Relaxed structures: R-3m SrSn2As2(0001) on P6/mmm YSi2(10-11)

8 cells of SrSn2As2(0001) on 6 of YSi2(10-11), with [5-4-10] along [11-2-3]; the film is strained by +3.8% and +0.8% in the plane and −2.3% along its normal. The learned potential PET-MAD placed the film on the substrate, for up to three pairs of terminations. DFT then relaxed up to 6 Å on each side of the interface, with the rest of the substrate held and the rest of the film rigid, and the same atoms of each slab alone.

The interface (32 As, 60 Si, 32 Sn, 16 Sr and 30 Y atoms), relaxed in r2SCAN+rVV10:
170
Lattice="-4.0667 10.622 0 -10.1667 -5.311 0 0 0 43.2" pbc="T T F"
Si -8.133 -1.769 7.001
Si -4.066 -1.769 7.001
Si -10.167 3.542 7.001
Si -6.1 3.542 7.001
Si -2.033 3.542 7.001
Si -4.066 8.853 7.001
Y -10.173 -3.919 7.712
Y -12.206 1.392 7.712
Y -8.14 1.392 7.712
Y -4.073 1.392 7.712
Y -10.173 6.703 7.712
Y -6.106 6.703 7.712
Si -10.165 -0.86 7.82
Si -6.098 -0.86 7.82
Si -2.032 -0.86 7.82
Si -12.198 4.451 7.82
Si -8.132 4.451 7.82
Si -4.065 4.451 7.82
Si -10.166 0.495 9.776
Si -6.099 0.495 9.776
Si -2.033 0.495 9.776
Si -12.199 5.806 9.776
Si -8.133 5.806 9.776
Si -4.066 5.806 9.776
Y -8.131 -1.721 10.188
Y -4.064 -1.721 10.188
Y -10.164 3.59 10.188
Y -6.097 3.59 10.188
Y -2.031 3.59 10.188
Y -4.064 8.901 10.188
Si -10.164 -3.994 10.624
Si -12.197 1.317 10.624
Si -8.13 1.317 10.624
Si -4.064 1.317 10.624
Si -10.164 6.628 10.624
Si -6.097 6.628 10.624
Si -10.167 -2.405 12.361
Si -6.1 -2.405 12.361
Si -12.2 2.906 12.361
Si -8.133 2.906 12.361
Si -4.067 2.906 12.361
Si -6.1 8.217 12.361
Y -10.167 0.64 12.8
Y -6.1 0.64 12.8
Y -2.033 0.64 12.8
Y -12.2 5.951 12.8
Y -8.133 5.951 12.8
Y -4.067 5.951 12.8
Si -8.133 -1.626 13.239
Si -4.067 -1.626 13.239
Si -10.167 3.685 13.239
Si -6.1 3.685 13.239
Si -2.033 3.685 13.239
Si -4.067 8.996 13.239
Si -8.17 -0.082 15.008
Si -4.093 -0.064 14.996
Si -10.155 5.247 15.011
Si -6.113 5.24 15.022
Si -2.088 5.225 15.018
Si -4.08 10.561 14.996
Y -10.187 -2.336 15.431
Y -6.104 -2.339 15.435
Y -12.23 2.985 15.392
Y -8.17 2.978 15.402
Y -4.111 2.987 15.432
Y -6.117 8.305 15.423
Si -10.212 0.727 15.834
Si -6.135 0.744 15.841
Si -2.055 0.771 15.848
Si -12.195 6.064 15.873
Si -8.118 6.071 15.916
Si -4.09 6.078 15.903
Si -10.176 2.155 17.69
Si -6.17 2.156 17.71
Si -8.138 -3.149 17.78
Si -2.103 2.157 17.753
Si -8.086 7.493 17.832
Si -4.016 7.506 17.8
Y -8.175 -0.093 17.947
Y -4.102 -0.067 17.92
Y -4.079 10.578 17.918
Y -2.042 5.225 17.967
Y -10.135 5.263 17.966
Y -6.064 5.274 17.997
Si -10.22 -2.31 18.639
Si -6.09 -2.249 18.619
Si -12.154 3.098 18.595
Si -6.057 8.46 18.59
Si -8.178 2.987 18.695
Si -4.169 2.974 18.709
Sn -8.329 -1.146 21.05
Sn -13.911 5.45 21.041
Sn -9.575 6.1 21.012
Sn -5.263 6.719 20.974
Sn -4 -0.507 21.052
Sn -10.983 2.148 21.097
Sn -6.659 2.877 21.146
Sn -2.45 3.543 21.1
As -7.89 -3.596 22.282
As -2.006 1.063 22.314
As -7.662 7.666 22.283
As -3.356 8.295 22.319
As -6.294 0.377 22.379
As -10.579 -0.322 22.493
As -9.091 3.708 22.508
As -4.72 4.327 22.587
Sr -5.904 -2.085 24.316
Sr -11.494 4.556 24.311
Sr -5.651 9.201 24.299
Sr -10.206 -2.76 24.353
Sr -8.647 1.245 24.371
Sr -4.336 1.879 24.382
Sr -7.134 5.239 24.358
Sr -2.801 5.903 24.367
As -8.236 -1.208 26.279
As -3.915 -0.544 26.279
As -11.032 2.111 26.279
As -6.711 2.775 26.279
As -2.39 3.439 26.279
As -13.828 5.431 26.279
As -9.507 6.095 26.279
As -5.186 6.758 26.279
Sn -7.817 -3.639 27.598
Sn -10.612 -0.32 27.598
Sn -6.292 0.344 27.598
Sn -1.971 1.008 27.598
Sn -9.087 3.663 27.598
Sn -4.767 4.327 27.598
Sn -7.562 7.647 27.598
Sn -3.241 8.311 27.598
Sn -10.169 -2.768 29.779
Sn -5.848 -2.104 29.779
Sn -8.644 1.215 29.779
Sn -4.323 1.879 29.779
Sn -11.44 4.535 29.779
Sn -7.119 5.199 29.779
Sn -2.798 5.863 29.779
Sn -5.594 9.182 29.779
As -8.227 -1.214 31.098
As -3.907 -0.55 31.098
As -11.023 2.105 31.098
As -6.702 2.769 31.098
As -2.381 3.433 31.098
As -13.819 5.424 31.098
As -9.498 6.088 31.098
As -5.177 6.752 31.098
Sr -7.793 -3.661 33.028
Sr -10.589 -0.342 33.028
Sr -6.268 0.322 33.028
Sr -1.947 0.986 33.028
Sr -9.064 3.641 33.028
Sr -4.743 4.305 33.028
Sr -7.539 7.624 33.028
Sr -3.218 8.288 33.028
As -10.158 -2.784 34.927
As -5.837 -2.12 34.927
As -8.633 1.199 34.927
As -4.312 1.863 34.927
As -11.429 4.519 34.927
As -7.108 5.182 34.927
As -2.787 5.846 34.927
As -5.583 9.166 34.927
Sn -8.205 -1.236 36.28
Sn -3.884 -0.572 36.28
Sn -11.001 2.083 36.28
Sn -6.68 2.747 36.28
Sn -2.359 3.411 36.28
Sn -13.797 5.403 36.28
Sn -9.476 6.067 36.28
Sn -5.155 6.731 36.28

The strained slab of R-3m SrSn2As2(0001) alone (32 As, 32 Sn and 16 Sr atoms), relaxed in r2SCAN+rVV10:
80
Lattice="-4.0667 10.622 0 -10.1667 -5.311 0 0 0 28.8" pbc="T T F"
Sn -8.269 -1.19 6.751
Sn -3.948 -0.526 6.751
Sn -11.065 2.13 6.751
Sn -6.744 2.793 6.751
Sn -2.423 3.457 6.751
Sn -13.861 5.449 6.751
Sn -9.54 6.113 6.751
Sn -5.219 6.777 6.751
As -7.844 -3.626 8.118
As -10.64 -0.306 8.118
As -6.319 0.358 8.118
As -1.998 1.021 8.118
As -9.115 3.677 8.118
As -4.794 4.341 8.118
As -7.59 7.66 8.118
As -3.269 8.324 8.118
Sr -10.203 -2.751 10.046
Sr -5.882 -2.087 10.046
Sr -8.678 1.232 10.046
Sr -4.357 1.896 10.046
Sr -11.474 4.552 10.046
Sr -7.153 5.215 10.046
Sr -2.832 5.879 10.046
Sr -5.628 9.199 10.046
As -8.24 -1.213 11.99
As -3.92 -0.549 11.99
As -11.036 2.106 11.99
As -6.715 2.77 11.99
As -2.394 3.434 11.99
As -13.832 5.426 11.99
As -9.511 6.089 11.99
As -5.19 6.753 11.99
Sn -7.821 -3.644 13.31
Sn -10.617 -0.325 13.31
Sn -6.296 0.339 13.31
Sn -1.975 1.003 13.31
Sn -9.092 3.658 13.31
Sn -4.771 4.322 13.31
Sn -7.567 7.642 13.31
Sn -3.246 8.306 13.31
Sn -10.173 -2.773 15.49
Sn -5.852 -2.109 15.49
Sn -8.648 1.21 15.49
Sn -4.327 1.874 15.49
Sn -11.444 4.53 15.49
Sn -7.123 5.193 15.49
Sn -2.802 5.857 15.49
Sn -5.598 9.177 15.49
As -8.232 -1.22 16.81
As -3.911 -0.556 16.81
As -11.027 2.1 16.81
As -6.707 2.764 16.81
As -2.386 3.428 16.81
As -13.823 5.419 16.81
As -9.503 6.083 16.81
As -5.182 6.747 16.81
Sr -7.798 -3.667 18.739
Sr -10.593 -0.347 18.739
Sr -6.272 0.316 18.739
Sr -1.952 0.98 18.739
Sr -9.068 3.636 18.739
Sr -4.747 4.3 18.739
Sr -7.543 7.619 18.739
Sr -3.223 8.283 18.739
As -10.162 -2.789 20.639
As -5.842 -2.125 20.639
As -8.637 1.194 20.639
As -4.317 1.858 20.639
As -11.433 4.513 20.639
As -7.113 5.177 20.639
As -2.792 5.841 20.639
As -5.588 9.161 20.639
Sn -8.209 -1.241 21.991
Sn -3.889 -0.577 21.991
Sn -11.005 2.078 21.991
Sn -6.684 2.742 21.991
Sn -2.364 3.406 21.991
Sn -13.801 5.398 21.991
Sn -9.48 6.061 21.991
Sn -5.159 6.725 21.991
